Relaxed structures from a DFT study of Cl substituting for Al at the Σ7 (321)[-111] symmetric tilt grain boundary in CsCl-type NiAl

They can include metastable forms and reference structures, such as a clean host or a free molecule. Learned potentials proposed many of the starting structures, and made any amorphous part.

A periodic cell (Al101ClNi102), relaxed in r2SCAN with the first 30 atoms held:
204
Lattice="8.267 -6.1864 0 6.6136 6.1864 0 0 0 26.4882" pbc="T T T"
Ni 4.889 -1.065 0.619
Ni 9.85 -1.065 0.619
Al 2.415 -1.02 0.623
Al 7.375 -1.02 0.623
Al 12.336 -1.02 0.623
Ni 6.543 5.121 0.619
Al 7.396 -4.945 1.087
Al 4.09 1.241 1.087
Al 9.05 1.241 1.087
Ni 1.607 1.285 1.193
Ni 6.567 1.285 1.193
Ni 11.527 1.285 1.193
Al 2.444 1.019 24.663
Al 7.404 1.019 24.663
Al 12.364 1.019 24.663
Ni 3.351 -1.249 24.97
Al 5.839 -1.201 24.968
Ni 8.311 -1.249 24.97
Al 10.8 -1.201 24.968
Ni 13.272 -1.249 24.97
Al 7.493 4.985 24.968
Ni 8.145 -5.233 25.117
Ni 4.839 0.953 25.117
Ni 9.799 0.953 25.117
Ni 6.596 -3.211 26.038
Al 9.125 -3.242 26.006
Al 5.818 2.944 26.006
Al 10.779 2.944 26.006
Ni 3.29 2.975 26.038
Ni 8.25 2.975 26.038
Ni 6.429 -2.786 2.058
Ni 11.389 -2.783 2.058
Al 3.994 -2.749 2.134
Al 8.953 -2.747 2.122
Al 5.652 3.438 2.134
Ni 8.087 3.402 2.073
Al 0.771 -0.511 2.792
Ni 3.266 -0.481 2.775
Al 5.731 -0.509 2.792
Ni 8.227 -0.474 2.771
Al 10.69 -0.501 2.789
Ni 13.187 -0.471 2.762
Ni 8.148 -4.52 3.507
Al 2.372 1.663 3.535
Ni 4.837 1.662 3.515
Ni 9.801 1.672 3.53
Al 12.292 1.668 3.545
Al 7.335 1.663 3.553
Al 7.348 -2.296 4.3
Ni 9.839 -2.298 4.326
Al 12.306 -2.293 4.295
Al 9.005 3.89 4.324
Ni 4.891 -2.31 4.35
Ni 6.536 3.882 4.359
Ni 1.583 -0.089 5.059
Al 4.06 -0.102 5.084
Ni 6.543 -0.106 5.066
Al 9.02 -0.087 5.081
Ni 11.502 -0.082 5.057
Al 13.976 -0.09 5.062
Ni 6.537 -4.067 5.833
Al 9.013 -4.075 5.823
Ni 3.222 2.105 5.815
Al 5.7 2.087 5.824
Ni 8.187 2.115 5.863
Al 10.665 2.111 5.864
Ni 3.248 -1.866 6.626
Al 5.724 -1.873 6.633
Ni 8.212 -1.885 6.583
Al 10.681 -1.86 6.575
Ni 4.91 4.303 6.573
Al 7.391 4.331 6.628
Ni 8.157 -5.822 7.326
Al 2.383 0.342 7.336
Al 7.35 0.321 7.335
Al 12.309 0.352 7.329
Ni 4.858 0.312 7.392
Ni 9.817 0.328 7.391
Al 7.367 -3.628 8.131
Ni 9.853 -3.586 8.14
Al 4.057 2.524 8.077
Ni 6.543 2.535 8.104
Al 9.029 2.555 8.148
Ni 4.903 -3.602 8.207
Ni 11.565 -1.47 8.806
Ni 6.618 -1.442 8.922
Al 9.059 -1.415 8.941
Al 5.755 4.76 8.853
Al 4.102 -1.405 8.981
Ni 8.27 4.763 8.96
Al 8.986 -5.393 9.546
Al 5.687 0.708 9.637
Ni 8.114 0.738 9.586
Al 10.633 0.732 9.619
Ni 3.151 0.791 9.588
Ni 13.085 0.752 9.605
Ni 4.89 2.962 10.264
Ni 8.23 -3.15 10.422
Al 7.42 2.995 10.413
Ni 9.915 3.017 10.43
Al 5.764 -3.08 10.5
Al 10.682 -3.094 10.462
Ni 6.687 5.219 11.041
Al 12.252 -0.997 11.118
Al 2.515 -1.034 11.439
Al 7.489 -1.01 11.436
Ni 1.57 1.185 11.716
Al 4.093 1.198 11.732
Al 9.043 1.207 11.74
Ni 11.557 1.22 11.749
Al 7.413 -5.01 11.757
Ni 6.551 1.245 11.752
Ni 5.081 -0.974 11.866
Ni 10.035 -0.938 12.027
Cl 5.469 4.224 12.726
Al 4.108 -2.968 12.776
Ni 6.656 -2.974 12.811
Al 9.093 -2.97 12.776
Ni 11.554 -2.994 12.78
Ni 8.328 3.242 12.799
Ni 5.025 0.98 13.874
Al 7.504 1.032 13.867
Ni 10.013 1.031 13.887
Al 2.548 1.069 13.88
Al 12.476 1.057 13.921
Ni 8.34 -5.043 13.953
Al 5.832 -1.251 14.342
Ni 3.352 -1.276 14.401
Ni 8.315 -1.275 14.44
Al 10.803 -1.246 14.414
Al 7.545 5.028 14.473
Ni 13.327 -1.151 14.742
Al 5.904 2.746 15.317
Ni 8.412 2.82 15.279
Ni 6.779 -3.354 15.369
Al 9.229 -3.385 15.436
Ni 3.483 2.804 15.364
Al 10.86 2.752 15.398
Al 4.197 0.514 16.049
Ni 6.655 0.486 16.029
Al 7.522 -5.602 16.146
Al 9.149 0.53 16.055
Ni 11.623 0.491 16.075
Ni 1.731 0.556 16.081
Ni 5.078 -1.663 16.785
Al 2.586 -1.648 16.802
Al 7.548 -1.634 16.83
Ni 10.032 -1.637 16.84
Ni 6.726 4.517 16.797
Al 12.497 -1.659 16.901
Al 5.866 -3.867 17.602
Al 2.579 2.323 17.614
Ni 5.046 2.301 17.619
Al 7.524 2.306 17.556
Ni 9.983 2.321 17.618
Ni 8.343 -3.841 17.663
Ni 3.388 0.099 18.323
Al 5.866 0.095 18.346
Ni 8.341 0.115 18.332
Al 0.905 0.104 18.363
Al 10.82 0.115 18.377
Ni 13.295 0.125 18.387
Al 4.215 -2.096 19.118
Ni 6.697 -2.104 19.132
Al 9.179 -2.079 19.149
Al 5.873 4.091 19.128
Ni 8.339 4.079 19.091
Ni 11.652 -2.104 19.158
Al 7.504 -4.308 19.922
Ni 9.973 -4.294 19.885
Al 4.199 1.862 19.897
Ni 6.669 1.881 19.859
Al 9.156 1.874 19.892
Ni 11.629 1.893 19.893
Al 2.586 -0.343 20.598
Al 7.548 -0.334 20.608
Al 12.506 -0.334 20.628
Ni 5.081 -0.332 20.651
Ni 10.042 -0.319 20.675
Ni 6.734 5.863 20.659
Al 5.867 -2.543 21.413
Al 10.825 -2.546 21.423
Ni 5.04 3.598 21.446
Al 7.522 3.64 21.394
Ni 10.005 3.6 21.447
Ni 8.349 -2.579 21.467
Al 9.131 -4.785 22.234
Ni 6.611 -4.748 22.185
Ni 3.303 1.434 22.166
Al 5.825 1.404 22.218
Ni 8.264 1.441 22.164
Al 10.783 1.409 22.233
Ni 1.838 -0.777 22.846
Ni 6.797 -0.767 22.853
Ni 11.759 -0.767 22.862
Al 4.258 -0.717 22.884
Al 9.218 -0.71 22.894
Al 5.914 5.465 22.886
Al 7.479 -3.123 23.743
Ni 4.994 -3.025 23.67
Ni 9.953 -3.026 23.671
Al 4.173 3.061 23.735
Al 9.131 3.065 23.735
Ni 6.648 3.162 23.658

A periodic cell (Al101ClNi102), relaxed in r2SCAN with the first 30 atoms held:
204
Lattice="8.267 -6.1864 0 6.6136 6.1864 0 0 0 26.4882" pbc="T T T"
Ni 4.889 -1.065 0.619
Ni 9.85 -1.065 0.619
Al 2.415 -1.02 0.623
Al 7.375 -1.02 0.623
Al 12.336 -1.02 0.623
Ni 6.543 5.121 0.619
Al 7.396 -4.945 1.087
Al 4.09 1.241 1.087
Al 9.05 1.241 1.087
Ni 1.607 1.285 1.193
Ni 6.567 1.285 1.193
Ni 11.527 1.285 1.193
Al 2.444 1.019 24.663
Al 7.404 1.019 24.663
Al 12.364 1.019 24.663
Ni 3.351 -1.249 24.97
Al 5.839 -1.201 24.968
Ni 8.311 -1.249 24.97
Al 10.8 -1.201 24.968
Ni 13.272 -1.249 24.97
Al 7.493 4.985 24.968
Ni 8.145 -5.233 25.117
Ni 4.839 0.953 25.117
Ni 9.799 0.953 25.117
Ni 6.596 -3.211 26.038
Al 9.125 -3.242 26.006
Al 5.818 2.944 26.006
Al 10.779 2.944 26.006
Ni 3.29 2.975 26.038
Ni 8.25 2.975 26.038
Ni 6.431 -2.782 2.061
Ni 11.395 -2.783 2.069
Al 3.997 -2.745 2.126
Al 8.961 -2.745 2.131
Al 5.651 3.44 2.132
Ni 8.087 3.403 2.06
Al 0.773 -0.505 2.791
Ni 3.268 -0.472 2.772
Al 5.732 -0.501 2.789
Ni 8.229 -0.468 2.763
Al 10.694 -0.506 2.79
Ni 13.189 -0.475 2.773
Ni 8.149 -4.517 3.515
Al 2.378 1.668 3.549
Ni 4.846 1.672 3.525
Al 7.336 1.672 3.543
Ni 9.805 1.671 3.511
Al 12.297 1.669 3.541
Ni 4.884 -2.293 4.338
Al 7.35 -2.288 4.297
Al 12.315 -2.292 4.314
Ni 6.547 3.884 4.347
Al 9.005 3.895 4.303
Ni 9.847 -2.3 4.352
Ni 1.587 -0.095 5.062
Al 4.065 -0.082 5.082
Ni 6.547 -0.078 5.056
Al 9.022 -0.084 5.063
Ni 11.508 -0.085 5.057
Al 13.984 -0.09 5.081
Ni 6.54 -4.067 5.832
Al 9.015 -4.086 5.829
Ni 3.237 2.12 5.849
Ni 8.194 2.123 5.836
Al 10.673 2.115 5.828
Al 5.712 2.116 5.855
Ni 3.261 -1.879 6.587
Ni 8.223 -1.872 6.57
Al 10.699 -1.852 6.621
Al 5.733 -1.848 6.593
Ni 4.903 4.324 6.606
Al 7.382 4.324 6.623
Al 2.395 0.336 7.331
Al 12.309 0.35 7.33
Al 7.355 0.358 7.331
Ni 9.817 0.361 7.331
Ni 8.171 -5.85 7.381
Ni 4.867 0.344 7.389
Ni 4.904 -3.577 8.146
Al 7.385 -3.625 8.11
Ni 9.852 -3.633 8.12
Al 4.073 2.556 8.132
Al 9.024 2.558 8.128
Ni 6.557 2.59 8.194
Ni 6.615 -1.437 8.838
Al 4.108 -1.399 8.934
Al 9.067 -1.414 8.866
Ni 11.58 -1.425 8.941
Al 5.762 4.79 8.943
Ni 8.283 4.751 8.897
Al 10.653 0.795 9.548
Al 8.99 -5.464 9.624
Al 5.693 0.717 9.632
Ni 8.13 0.749 9.602
Ni 3.154 0.755 9.586
Ni 13.087 0.828 9.562
Al 10.737 -3.174 10.397
Ni 8.254 -3.144 10.394
Ni 4.944 3.011 10.397
Ni 9.892 3.047 10.395
Al 5.747 -3.05 10.46
Al 7.411 3.135 10.496
Ni 9.963 -0.952 11.072
Al 7.405 -1.016 11.28
Al 12.497 -1.014 11.306
Al 2.533 -1.018 11.412
Al 7.377 -4.997 11.719
Ni 1.619 1.241 11.732
Al 4.106 1.201 11.729
Ni 6.599 1.242 11.743
Al 9.062 1.216 11.725
Ni 11.525 1.243 11.702
Ni 6.77 5.249 11.948
Ni 5.083 -0.932 11.961
Al 8.971 -3.017 12.704
Ni 11.62 -3.026 12.792
Al 4.117 -2.926 12.754
Ni 6.631 -2.946 12.784
Al 5.758 3.243 12.764
Ni 8.295 3.211 12.824
Cl 10.243 -1.258 13.435
Ni 8.338 -5.105 13.879
Al 2.548 1.018 13.875
Al 7.508 1.014 13.897
Al 12.457 1.04 13.886
Ni 5.043 1.053 13.887
Ni 9.991 1.265 13.915
Ni 13.301 -1.276 14.441
Al 5.837 -1.242 14.374
Al 7.475 4.944 14.369
Ni 3.35 -1.277 14.45
Ni 8.248 -1.362 14.632
Ni 6.796 -3.419 15.359
Ni 3.479 2.727 15.36
Al 5.907 2.75 15.398
Ni 8.431 2.787 15.363
Al 10.895 2.807 15.426
Al 9.236 -3.472 15.45
Ni 1.71 0.463 16.037
Al 4.204 0.508 16.065
Ni 6.672 0.476 16.055
Al 9.176 0.502 16.083
Al 14.112 0.489 16.056
Ni 11.635 0.571 16.084
Al 2.59 -1.664 16.828
Ni 5.078 -1.648 16.829
Al 12.476 -1.648 16.775
Ni 6.739 4.505 16.806
Al 7.534 -1.678 16.884
Ni 10.017 -1.682 16.864
Al 5.884 -3.881 17.61
Al 2.58 2.294 17.594
Ni 5.045 2.313 17.64
Al 7.532 2.291 17.593
Ni 10.002 2.307 17.639
Ni 8.342 -3.903 17.659
Ni 3.39 0.091 18.337
Ni 13.309 0.088 18.334
Al 0.91 0.079 18.352
Al 5.871 0.097 18.368
Ni 8.351 0.092 18.355
Al 10.833 0.089 18.361
Al 4.22 -2.102 19.137
Al 9.181 -2.109 19.144
Ni 11.657 -2.116 19.113
Al 5.871 4.084 19.118
Ni 8.353 4.06 19.124
Ni 6.692 -2.12 19.154
Al 7.5 -4.335 19.914
Ni 9.972 -4.322 19.874
Al 4.196 1.857 19.901
Ni 6.666 1.879 19.878
Al 9.156 1.857 19.907
Ni 11.623 1.876 19.885
Al 2.587 -0.351 20.607
Al 7.549 -0.344 20.617
Al 12.508 -0.35 20.607
Ni 5.083 -0.336 20.667
Ni 10.045 -0.333 20.665
Ni 6.733 5.849 20.655
Al 5.864 -2.556 21.422
Al 10.826 -2.557 21.404
Ni 5.037 3.595 21.442
Al 7.517 3.632 21.407
Ni 8.347 -2.594 21.457
Ni 9.998 3.593 21.454
Ni 6.607 -4.76 22.181
Al 9.13 -4.791 22.229
Ni 3.302 1.429 22.169
Al 5.822 1.401 22.229
Ni 8.261 1.433 22.175
Al 10.781 1.397 22.235
Ni 1.836 -0.778 22.852
Ni 6.797 -0.773 22.857
Ni 11.757 -0.78 22.851
Al 4.257 -0.723 22.888
Al 9.219 -0.723 22.887
Al 5.911 5.458 22.883
Al 7.478 -3.126 23.739
Ni 4.992 -3.03 23.671
Ni 9.954 -3.027 23.664
Al 4.171 3.062 23.734
Al 9.13 3.061 23.738
Ni 6.646 3.159 23.667

A periodic cell (Al101ClNi102), relaxed in r2SCAN with the first 30 atoms held:
204
Lattice="8.267 -6.1864 0 6.6136 6.1864 0 0 0 26.4882" pbc="T T T"
Ni 4.889 -1.065 0.619
Ni 9.85 -1.065 0.619
Al 2.415 -1.02 0.623
Al 7.375 -1.02 0.623
Al 12.336 -1.02 0.623
Ni 6.543 5.121 0.619
Al 7.396 -4.945 1.087
Al 4.09 1.241 1.087
Al 9.05 1.241 1.087
Ni 1.607 1.285 1.193
Ni 6.567 1.285 1.193
Ni 11.527 1.285 1.193
Al 2.444 1.019 24.663
Al 7.404 1.019 24.663
Al 12.364 1.019 24.663
Ni 3.351 -1.249 24.97
Al 5.839 -1.201 24.968
Ni 8.311 -1.249 24.97
Al 10.8 -1.201 24.968
Ni 13.272 -1.249 24.97
Al 7.493 4.985 24.968
Ni 8.145 -5.233 25.117
Ni 4.839 0.953 25.117
Ni 9.799 0.953 25.117
Ni 6.596 -3.211 26.038
Al 9.125 -3.242 26.006
Al 5.818 2.944 26.006
Al 10.779 2.944 26.006
Ni 3.29 2.975 26.038
Ni 8.25 2.975 26.038
Ni 6.424 -2.78 2.052
Ni 11.393 -2.783 2.068
Al 3.992 -2.744 2.124
Al 8.957 -2.746 2.123
Al 5.652 3.44 2.136
Ni 8.086 3.405 2.063
Al 0.772 -0.506 2.794
Ni 3.266 -0.474 2.773
Al 5.732 -0.497 2.788
Ni 8.229 -0.464 2.759
Al 10.693 -0.504 2.785
Ni 13.188 -0.474 2.772
Ni 8.146 -4.517 3.505
Al 2.376 1.666 3.545
Ni 4.845 1.67 3.529
Al 7.336 1.676 3.55
Ni 9.805 1.675 3.509
Al 12.296 1.672 3.533
Ni 4.883 -2.294 4.327
Al 7.345 -2.285 4.279
Ni 9.839 -2.297 4.332
Al 12.312 -2.293 4.31
Al 9.002 3.893 4.309
Ni 6.538 3.891 4.363
Ni 11.51 -0.075 5.045
Ni 1.589 -0.098 5.072
Al 4.064 -0.088 5.082
Ni 6.543 -0.077 5.059
Al 9.018 -0.076 5.052
Al 13.986 -0.085 5.077
Ni 6.541 -4.059 5.817
Al 9.014 -4.086 5.811
Ni 3.236 2.108 5.842
Al 10.672 2.121 5.827
Al 5.713 2.115 5.859
Ni 8.192 2.127 5.856
Ni 8.21 -1.869 6.538
Ni 3.26 -1.878 6.593
Al 10.692 -1.858 6.576
Al 5.729 -1.845 6.586
Ni 4.908 4.332 6.599
Al 7.381 4.332 6.648
Al 2.396 0.329 7.341
Al 7.356 0.358 7.339
Ni 9.824 0.356 7.313
Al 12.319 0.36 7.318
Ni 8.178 -5.838 7.378
Ni 4.864 0.334 7.394
Ni 4.907 -3.56 8.139
Al 7.392 -3.605 8.091
Ni 9.856 -3.644 8.094
Al 4.083 2.555 8.114
Al 9.029 2.563 8.14
Ni 6.576 2.591 8.197
Ni 6.598 -1.441 8.842
Al 9.036 -1.423 8.804
Ni 11.526 -1.44 8.802
Al 4.098 -1.416 8.948
Ni 8.267 4.764 8.941
Al 5.719 4.816 8.999
Al 10.671 0.799 9.515
Ni 13.113 0.911 9.523
Al 8.992 -5.46 9.638
Al 5.706 0.693 9.637
Ni 8.151 0.738 9.626
Ni 3.17 0.751 9.594
Ni 4.98 2.912 10.335
Al 10.752 -3.185 10.352
Ni 8.269 -3.133 10.393
Ni 9.89 3.001 10.419
Al 5.753 -3.054 10.49
Al 7.417 3.133 10.51
Ni 9.828 -0.998 10.977
Al 7.413 -1.017 11.346
Al 2.614 -1.023 11.435
Al 7.408 -4.996 11.7
Al 4.114 1.214 11.745
Ni 11.529 1.206 11.713
Ni 1.643 1.292 11.747
Al 9.064 1.156 11.778
Ni 6.589 1.251 11.751
Cl 11.896 -1.068 11.867
Ni 6.918 5.265 11.884
Ni 5.097 -0.944 12.019
Al 9.105 -2.84 12.725
Al 4.151 -2.991 12.772
Ni 6.692 -2.958 12.817
Ni 8.336 3.203 12.823
Al 5.822 3.269 12.773
Ni 11.62 -3.049 12.967
Ni 8.319 -5.117 13.857
Al 2.546 1.004 13.887
Al 7.513 1.023 13.901
Ni 5.041 1.077 13.904
Al 12.476 1.07 13.918
Ni 9.998 1.107 13.953
Ni 3.358 -1.299 14.417
Al 5.849 -1.242 14.386
Al 7.473 4.949 14.352
Ni 8.341 -1.274 14.51
Ni 13.276 -1.295 14.593
Al 10.777 -1.246 14.552
Ni 6.802 -3.384 15.356
Al 9.232 -3.435 15.382
Al 5.915 2.748 15.42
Ni 3.478 2.753 15.414
Ni 8.435 2.797 15.357
Al 10.884 2.774 15.425
Ni 1.701 0.49 16.035
Al 4.197 0.49 16.07
Ni 6.661 0.481 16.06
Al 9.15 0.511 16.1
Ni 11.631 0.497 16.074
Al 14.125 0.52 16.071
Al 2.595 -1.656 16.817
Ni 5.09 -1.664 16.815
Al 7.549 -1.661 16.848
Ni 6.749 4.526 16.801
Ni 10.019 -1.692 16.879
Al 12.504 -1.671 16.875
Al 5.886 -3.883 17.602
Ni 8.349 -3.875 17.638
Al 2.568 2.28 17.616
Al 7.531 2.298 17.597
Ni 10.001 2.304 17.636
Ni 5.037 2.289 17.651
Ni 3.389 0.08 18.346
Ni 13.315 0.101 18.346
Al 0.912 0.091 18.357
Al 5.868 0.086 18.369
Ni 8.343 0.093 18.36
Al 10.83 0.09 18.376
Al 4.221 -2.108 19.133
Ni 6.696 -2.118 19.141
Ni 11.653 -2.125 19.148
Al 5.876 4.082 19.13
Ni 8.35 4.072 19.116
Al 9.174 -2.11 19.16
Al 7.505 -4.329 19.909
Ni 9.973 -4.32 19.89
Al 4.196 1.849 19.912
Ni 6.667 1.874 19.876
Al 9.158 1.861 19.906
Ni 11.629 1.876 19.883
Al 2.59 -0.353 20.611
Al 7.549 -0.346 20.62
Al 12.512 -0.348 20.613
Ni 5.085 -0.344 20.669
Ni 10.046 -0.334 20.672
Ni 6.739 5.852 20.66
Al 5.867 -2.558 21.417
Al 10.826 -2.559 21.42
Ni 5.041 3.591 21.448
Al 7.521 3.631 21.404
Ni 8.346 -2.596 21.462
Ni 10.003 3.593 21.455
Ni 6.611 -4.759 22.178
Al 9.129 -4.793 22.238
Ni 3.301 1.426 22.18
Al 5.824 1.397 22.231
Ni 8.264 1.433 22.174
Al 10.785 1.399 22.234
Ni 1.837 -0.782 22.852
Ni 6.797 -0.777 22.857
Ni 11.758 -0.777 22.854
Al 4.259 -0.725 22.889
Al 9.218 -0.721 22.891
Al 5.912 5.458 22.885
Al 7.478 -3.127 23.741
Ni 4.993 -3.03 23.672
Ni 9.953 -3.029 23.671
Al 4.173 3.061 23.737
Al 9.132 3.06 23.739
Ni 6.648 3.159 23.664

A periodic cell (Al101ClNi102), relaxed in r2SCAN with the first 30 atoms held:
204
Lattice="8.267 -6.1864 0 6.6136 6.1864 0 0 0 26.4882" pbc="T T T"
Ni 4.889 -1.065 0.619
Ni 9.85 -1.065 0.619
Al 2.415 -1.02 0.623
Al 7.375 -1.02 0.623
Al 12.336 -1.02 0.623
Ni 6.543 5.121 0.619
Al 7.396 -4.945 1.087
Al 4.09 1.241 1.087
Al 9.05 1.241 1.087
Ni 1.607 1.285 1.193
Ni 6.567 1.285 1.193
Ni 11.527 1.285 1.193
Al 2.444 1.019 24.663
Al 7.404 1.019 24.663
Al 12.364 1.019 24.663
Ni 3.351 -1.249 24.97
Al 5.839 -1.201 24.968
Ni 8.311 -1.249 24.97
Al 10.8 -1.201 24.968
Ni 13.272 -1.249 24.97
Al 7.493 4.985 24.968
Ni 8.145 -5.233 25.117
Ni 4.839 0.953 25.117
Ni 9.799 0.953 25.117
Ni 6.596 -3.211 26.038
Al 9.125 -3.242 26.006
Al 5.818 2.944 26.006
Al 10.779 2.944 26.006
Ni 3.29 2.975 26.038
Ni 8.25 2.975 26.038
Al 4 -2.762 2.128
Ni 6.433 -2.798 2.061
Al 8.961 -2.764 2.131
Ni 11.395 -2.798 2.068
Al 5.654 3.422 2.132
Ni 8.087 3.389 2.064
Al 0.777 -0.532 2.794
Ni 3.27 -0.5 2.773
Al 5.736 -0.531 2.792
Ni 8.23 -0.498 2.77
Al 10.696 -0.532 2.793
Ni 13.189 -0.502 2.773
Ni 8.156 -4.552 3.515
Al 2.384 1.632 3.548
Ni 4.851 1.635 3.52
Al 7.343 1.635 3.543
Ni 9.809 1.638 3.51
Al 12.302 1.632 3.538
Ni 4.899 -2.349 4.339
Al 7.36 -2.338 4.303
Ni 9.859 -2.347 4.348
Al 12.322 -2.343 4.315
Ni 6.555 3.836 4.347
Al 9.015 3.847 4.308
Ni 1.602 -0.15 5.072
Al 4.075 -0.144 5.078
Ni 6.566 -0.142 5.058
Al 9.037 -0.141 5.072
Ni 11.526 -0.147 5.063
Al 13.996 -0.149 5.074
Ni 6.551 -4.138 5.824
Al 9.028 -4.143 5.826
Al 5.722 2.045 5.84
Al 10.682 2.046 5.827
Ni 8.21 2.053 5.838
Ni 3.247 2.049 5.851
Ni 3.264 -1.945 6.593
Al 5.74 -1.93 6.601
Ni 8.226 -1.939 6.584
Al 10.709 -1.928 6.618
Ni 4.928 4.241 6.603
Al 7.4 4.253 6.625
Ni 8.191 -5.925 7.349
Al 7.372 0.269 7.339
Al 12.335 0.261 7.347
Al 2.417 0.255 7.358
Ni 4.884 0.264 7.365
Ni 9.848 0.274 7.353
Al 7.381 -3.733 8.098
Ni 9.863 -3.713 8.118
Al 4.082 2.461 8.14
Al 9.041 2.469 8.131
Ni 11.516 2.481 8.127
Ni 6.555 2.488 8.154
Al 4.114 -1.524 8.912
Ni 6.602 -1.537 8.874
Al 9.076 -1.507 8.894
Ni 11.552 -1.517 8.92
Ni 8.263 4.642 8.932
Al 5.771 4.674 8.925
Al 0.755 0.646 9.594
Al 5.717 0.666 9.611
Ni 8.159 0.673 9.606
Al 10.666 0.67 9.608
Ni 13.126 0.652 9.627
Ni 3.209 0.617 9.651
Ni 8.258 -3.31 10.338
Al 5.78 -3.29 10.405
Al 10.756 -3.308 10.389
Ni 4.958 2.927 10.43
Ni 9.911 2.912 10.438
Al 7.431 2.886 10.455
Ni 5.002 -1.121 11.223
Al 7.45 -1.138 11.177
Ni 10.001 -1.152 11.252
Al 2.497 -1.112 11.342
Al 12.44 -1.109 11.274
Ni 6.689 5.065 11.285
Al 7.407 -5.104 11.803
Ni 6.545 1.045 11.828
Al 9.038 1.045 11.815
Ni 1.589 1.098 11.773
Al 4.104 1.064 11.815
Ni 11.495 1.117 11.8
Al 9.127 -2.997 12.617
Ni 11.62 -2.973 12.716
Al 4.16 -2.861 12.722
Ni 6.671 -2.897 12.702
Al 5.797 3.29 12.732
Ni 8.318 3.26 12.759
Ni 8.401 -0.795 13.353
Al 10.908 -0.819 13.615
Ni 8.317 -4.946 13.942
Ni 9.944 1.346 13.949
Al 12.486 1.287 13.942
Al 2.499 1.213 13.956
Ni 5.003 1.244 13.954
Al 7.456 1.295 13.992
Al 5.854 -1.04 14.171
Al 7.436 5.117 14.191
Ni 3.343 -1.125 14.435
Ni 13.198 -1.136 14.462
Cl 8.913 -2.218 15.117
Ni 6.771 -3.193 15.336
Ni 3.487 2.99 15.29
Ni 8.418 3.027 15.333
Al 5.874 2.946 15.406
Al 10.898 2.945 15.394
Ni 11.504 0.536 15.986
Al 7.448 -5.536 16.063
Ni 1.63 0.589 16.057
Al 4.117 0.673 16.062
Ni 6.571 0.658 16.124
Al 9.098 0.702 16.075
Ni 5.066 -1.493 16.748
Al 2.568 -1.508 16.823
Al 12.473 -1.524 16.824
Ni 6.713 4.671 16.782
Ni 10.015 -1.55 16.944
Al 7.442 -1.512 16.952
Al 10.775 -3.797 17.526
Al 5.846 -3.779 17.557
Ni 4.998 2.425 17.622
Al 7.504 2.45 17.577
Ni 9.988 2.456 17.614
Ni 8.295 -3.791 17.665
Ni 3.359 0.2 18.336
Ni 8.308 0.225 18.311
Ni 13.284 0.202 18.332
Al 0.88 0.196 18.361
Al 5.819 0.206 18.393
Al 10.804 0.213 18.352
Al 4.203 -2.002 19.117
Ni 11.625 -2.038 19.094
Al 5.85 4.183 19.116
Ni 8.332 4.171 19.128
Ni 6.663 -2.054 19.179
Al 9.146 -2.018 19.151
Al 7.493 -4.254 19.905
Ni 9.967 -4.232 19.875
Al 4.18 1.949 19.893
Ni 6.665 1.969 19.859
Al 9.15 1.952 19.886
Ni 11.621 1.971 19.857
Al 2.573 -0.272 20.61
Al 7.533 -0.266 20.607
Al 12.484 -0.278 20.599
Ni 5.06 -0.272 20.67
Ni 10.02 -0.253 20.657
Ni 6.715 5.918 20.663
Al 5.851 -2.493 21.431
Al 10.817 -2.482 21.402
Ni 5.031 3.663 21.447
Al 7.508 3.698 21.407
Ni 3.378 -2.523 21.459
Ni 8.338 -2.528 21.463
Ni 6.602 -4.708 22.162
Al 9.124 -4.738 22.219
Ni 3.291 1.492 22.155
Al 5.819 1.455 22.206
Ni 8.259 1.49 22.154
Al 10.78 1.453 22.209
Ni 1.832 -0.728 22.858
Al 4.254 -0.661 22.902
Ni 6.793 -0.719 22.861
Al 9.216 -0.664 22.895
Ni 11.752 -0.724 22.859
Al 5.907 5.513 22.895
Al 7.472 -3.108 23.739
Ni 4.986 -3.012 23.67
Ni 9.95 -3.003 23.657
Al 4.168 3.082 23.733
Al 9.126 3.079 23.737
Ni 6.646 3.177 23.664
